Relaxed surfaces of VMn4Co14 (P-1)

Miller indices refer to the conventional cell with roughly a = 10.3 Å, b = 10.3 Å, c = 4.9 Å, alpha = 80.8°, beta = 80.8°, gamma = 117.5°. A slab's termination, or an adsorbate's site, needn't be the most stable one. Unless it was free, the lattice is the bulk crystal's, which may come from another functional.

A (1-10) slab (56 Co, 16 Mn and 4 V atoms, net moment 156 μB), relaxed in r2SCAN with the first 36 atoms held:
76
Lattice="4.9256 0 0 1.6854 10.1517 0 0 0 31.6595" pbc="T T F"
Co 4.951 7.166 11.847
Co 2.514 7.195 11.859
V 3.306 1.07 12.316
Co 0.859 1.068 12.355
Co 3.296 5.068 12.792
Co 5.759 5.068 12.792
Co 5.733 9.067 13.228
V 3.285 9.066 13.268
Co 4.078 2.941 13.724
Co 1.641 2.969 13.736
Co 4.112 6.927 14.146
Mn 1.658 6.928 14.18
Co 2.446 0.83 14.643
Mn 4.914 0.789 14.639
Co 2.482 4.767 15.116
Mn 4.94 4.801 15.111
Co 2.488 8.802 15.613
Mn 4.946 8.804 15.559
Co 3.29 2.647 16.047
Co 0.847 2.651 16.052
Co 3.316 6.647 16.466
Co 5.8 6.669 16.509
Co 1.625 0.519 16.963
Co 4.1 0.548 16.952
Co 1.652 4.533 17.387
Co 4.102 4.504 17.399
Co 4.087 8.534 17.841
Co 1.647 8.556 17.885
Co 2.43 2.401 18.298
Co 4.912 2.405 18.303
Co 2.475 6.401 18.738
Mn 4.942 6.399 18.791
Co 0.795 0.284 19.235
Mn 3.263 0.251 19.239
Co 0.831 4.222 19.707
Mn 3.289 4.262 19.711
Co 4.083 7.749 7.416
Co 1.61 7.726 7.487
Co 2.479 1.594 7.798
Co 4.938 1.547 7.888
Co 2.484 5.593 8.2
Co 4.929 5.644 8.295
Co 2.534 9.604 8.586
Co 4.98 9.636 8.573
Co 0.853 3.494 8.954
Co 3.306 3.471 9.055
Co 3.249 7.454 9.532
Co 5.705 7.491 9.6
Mn 1.647 1.342 10.012
Co 4.1 1.332 10.008
Mn 1.648 5.318 10.452
Co 4.103 5.356 10.492
Co 4.148 9.306 10.943
Mn 1.694 9.353 10.933
Co 2.502 3.21 11.439
Mn 4.957 3.212 11.373
Mn 3.312 8.274 20.159
Co 5.778 8.277 20.196
Co 1.647 2.099 20.613
Co 4.126 2.114 20.626
V 1.67 6.148 21.105
Co 4.126 6.118 21.113
Co 1.685 10.146 21.523
Co 4.123 10.146 21.559
Co 2.44 3.972 22.003
V 4.9 3.986 22.096
Co 2.45 8.018 22.45
Co 4.871 7.975 22.506
Co 0.822 1.823 22.879
Mn 3.294 1.812 22.98
Co 5.763 5.89 23.285
Mn 3.305 5.93 23.5
Co 5.862 9.723 23.624
Mn 3.399 9.836 23.954
Mn 1.683 3.704 24.341
Co 4.176 3.728 24.267

A (1-10) slab (56 Co, 16 Mn and 4 V atoms, net moment 155.5 μB), relaxed in r2SCAN with the first 36 atoms held:
76
Lattice="4.9256 0 0 1.6854 10.1517 0 0 0 31.626" pbc="T T F"
Co 0.85 4.238 11.876
Mn 3.308 4.278 11.88
Mn 3.323 8.291 12.339
Co 5.795 8.293 12.373
Co 1.655 2.099 12.783
Co 4.144 2.127 12.795
V 1.696 6.154 13.252
Co 4.174 6.152 13.291
Co 0 0 13.727
Co 2.463 0 13.727
Co 2.437 3.999 14.164
V 4.915 3.998 14.203
Co 2.467 8.025 14.66
Co 4.956 8.053 14.672
Co 0.816 1.859 15.082
Mn 3.288 1.861 15.116
Mn 3.303 5.873 15.575
Co 5.761 5.914 15.579
Mn 3.329 9.885 16.047
Co 5.797 9.851 16.051
Mn 1.65 3.736 16.495
Co 4.117 3.734 16.548
Co 1.68 7.731 16.983
Co 4.162 7.735 16.988
Co 2.504 1.601 17.445
Co 4.945 1.579 17.402
Co 2.49 5.632 17.887
Co 4.94 5.603 17.899
Co 2.492 9.588 18.334
Co 4.967 9.617 18.323
Co 0.792 3.467 18.777
Co 3.276 3.489 18.82
Co 3.302 7.489 19.239
Co 5.745 7.485 19.234
Mn 1.646 1.332 19.727
Co 4.104 1.334 19.673
Mn 4.897 4.803 7.207
Co 2.456 4.771 7.542
Mn 4.907 8.829 7.636
Co 2.453 8.789 7.995
Co 0.858 2.668 8.332
Co 3.302 2.69 8.279
Co 3.38 6.686 8.602
Co 5.832 6.678 8.634
Co 1.7 0.534 9.066
Co 4.158 0.577 9.05
Co 1.622 4.541 9.604
Co 4.114 4.516 9.563
Co 4.14 8.556 9.995
Co 1.644 8.56 10.084
Co 2.452 2.413 10.494
Co 4.917 2.403 10.487
Co 2.491 6.421 10.897
Mn 4.957 6.415 10.946
Co 0.823 0.305 11.381
Mn 3.293 0.267 11.381
Mn 1.64 5.337 20.189
Co 4.104 5.379 20.167
Mn 1.683 9.345 20.668
Co 4.151 9.305 20.657
Co 2.485 3.21 21.094
Mn 4.938 3.219 21.107
Co 4.972 7.184 21.522
Co 2.491 7.192 21.564
Co 0.866 1.066 22.038
V 3.352 1.1 22.04
Co 3.239 5.055 22.508
Co 5.722 5.055 22.538
Co 5.733 9.064 22.969
V 3.288 9.042 23.095
Co 1.635 2.944 23.308
Co 4.108 3.004 23.379
Co 4.142 6.896 23.63
Mn 1.696 6.896 23.956
Co 2.505 0.869 24.124
Mn 4.973 0.806 24.381

A (010) slab (56 Co, 16 Mn and 4 V atoms, net moment 154.5 μB), relaxed in r2SCAN with the first 36 atoms held:
76
Lattice="4.9256 0 0 1.6106 10.1343 0 0 0 31.6728" pbc="T T F"
Co 0.736 2.68 11.902
Co 3.22 2.707 11.861
V 3.251 6.687 12.349
Co 5.729 6.721 12.331
Mn 1.594 0.571 12.814
Co 4.061 0.618 12.789
Co 4.049 4.526 13.298
Mn 1.59 4.573 13.273
V 1.544 8.591 13.737
Co 3.992 8.557 13.755
Co 4.89 2.437 14.225
Co 2.449 2.464 14.184
Mn 4.863 6.441 14.66
Co 2.405 6.457 14.697
Co 0.76 0.29 15.147
Mn 3.232 0.319 15.128
Co 0.751 4.319 15.611
Co 3.226 4.295 15.591
Co 3.21 8.316 16.092
Co 5.699 8.312 16.062
Mn 1.588 2.191 16.502
Co 4.056 2.212 16.528
Co 1.56 6.155 16.973
Co 4.004 6.152 16.979
Co 2.407 0.051 17.434
Co 4.87 0.051 17.434
Co 2.421 4.084 17.889
Co 4.864 4.082 17.895
Co 2.369 8.024 18.34
Mn 4.837 8.045 18.367
Co 0.726 1.925 18.806
Co 3.215 1.921 18.776
Co 3.199 5.941 19.277
Co 5.674 5.917 19.257
Mn 3.193 9.918 19.74
Co 5.664 9.947 19.722
Co 2.395 3.189 7.359
Co 4.844 3.191 7.515
Mn 4.83 7.242 7.63
Co 2.389 7.197 7.978
Co 0.781 1.056 8.235
Co 3.222 1.122 8.295
Co 3.266 5.059 8.602
Co 5.727 5.106 8.594
Co 3.282 9.108 9.057
Co 5.737 9.133 9.06
Co 4.018 2.928 9.631
Mn 1.562 2.953 9.568
Co 1.56 6.96 10.035
Co 4.042 6.966 10.003
Co 2.429 0.821 10.5
Co 4.899 0.824 10.471
Mn 4.885 4.837 10.946
Co 2.426 4.863 10.936
Co 2.403 8.816 11.376
Mn 4.869 8.839 11.401
Mn 1.567 3.791 20.234
Co 4.018 3.768 20.161
Co 1.531 7.792 20.644
Co 3.973 7.767 20.658
Co 2.427 1.665 21.112
V 4.879 1.666 21.159
Mn 4.828 5.647 21.587
Co 2.359 5.718 21.559
Co 2.382 9.621 22.022
Mn 4.831 9.647 22.057
Co 0.686 3.514 22.549
V 3.16 3.552 22.674
Co 3.174 7.51 22.99
Co 5.648 7.534 22.953
Co 4.075 1.357 23.367
Mn 1.606 1.387 23.532
Co 4.009 5.498 23.796
Mn 1.573 5.431 23.957
Co 1.604 9.363 24.153
Co 4.079 9.236 24.282

A (100) slab (56 Co, 16 Mn and 4 V atoms, net moment 155.8 μB), relaxed in r2SCAN with the first 36 atoms held:
76
Lattice="4.9256 0 0 -1.6296 10.1262 0 0 0 31.6962" pbc="T T F"
Co -0.878 7.425 11.909
V 1.6 7.458 11.93
Co 0.804 1.339 12.359
Co 3.254 1.335 12.39
Co 0.829 5.303 12.845
Co 3.266 5.278 12.864
Mn 3.261 9.312 13.304
Co 0.802 9.357 13.332
Co 2.425 3.184 13.73
Mn -0.033 3.171 13.761
Co 2.427 7.148 14.221
Mn -0.027 7.179 14.237
Co 4.032 1.026 14.679
Co 1.591 1.074 14.682
Co 1.611 5.046 15.153
Co 4.073 5.046 15.153
Co 1.63 9.017 15.625
Co -0.811 9.065 15.627
Co 0.794 2.943 16.085
Mn 3.248 2.912 16.069
Mn 3.254 6.92 16.545
Co 0.796 6.907 16.576
Co 2.419 0.735 16.974
Mn -0.039 0.78 17.003
Co -0.044 4.813 17.443
Co 2.392 4.789 17.461
Co -0.033 8.757 17.916
Co 2.417 8.752 17.947
V 1.621 2.633 18.376
Co 4.099 2.666 18.397
Co -0.838 6.659 18.877
Co 1.605 6.652 18.878
Co 0.775 0.483 19.346
Mn 3.233 0.507 19.314
Co 0.761 4.528 19.749
Mn 3.228 4.504 19.782
Mn 0.067 8.055 7.27
Co 2.528 8.149 7.464
Mn 1.7 1.918 7.686
Co 4.142 1.867 8.018
Mn 1.684 5.813 8.135
Co -0.799 5.812 8.271
Co 1.585 9.938 8.649
Co -0.851 9.912 8.681
Co 3.241 3.748 9.09
Co 0.786 3.694 9.186
V 3.327 7.701 9.54
Co 0.873 7.735 9.613
Co -0.007 1.602 10.129
Co 2.446 1.633 10.105
Mn -0.006 5.584 10.519
Co 2.454 5.568 10.564
Mn -0.017 9.584 10.98
Co 2.442 9.611 10.967
Co 1.61 3.449 11.439
Co 4.048 3.435 11.44
Co 0.764 8.481 20.232
Co 3.25 8.483 20.238
Co 2.374 2.344 20.715
V -0.068 2.366 20.735
Co 2.41 6.406 21.119
Co -0.038 6.386 21.201
Co 4.039 0.224 21.602
Co 1.591 0.196 21.674
Mn 1.575 4.238 22.112
Co 4.035 4.257 22.058
Co -0.857 8.204 22.54
Mn 1.618 8.214 22.626
Co 0.764 2.063 23.04
Mn 3.222 2.102 23.116
Co 3.176 6.087 23.323
Co 0.708 6.068 23.461
Co 3.204 10.081 23.729
Co 0.694 10.081 23.878
Co -0.068 3.959 24.177
Co 2.371 4.114 24.371
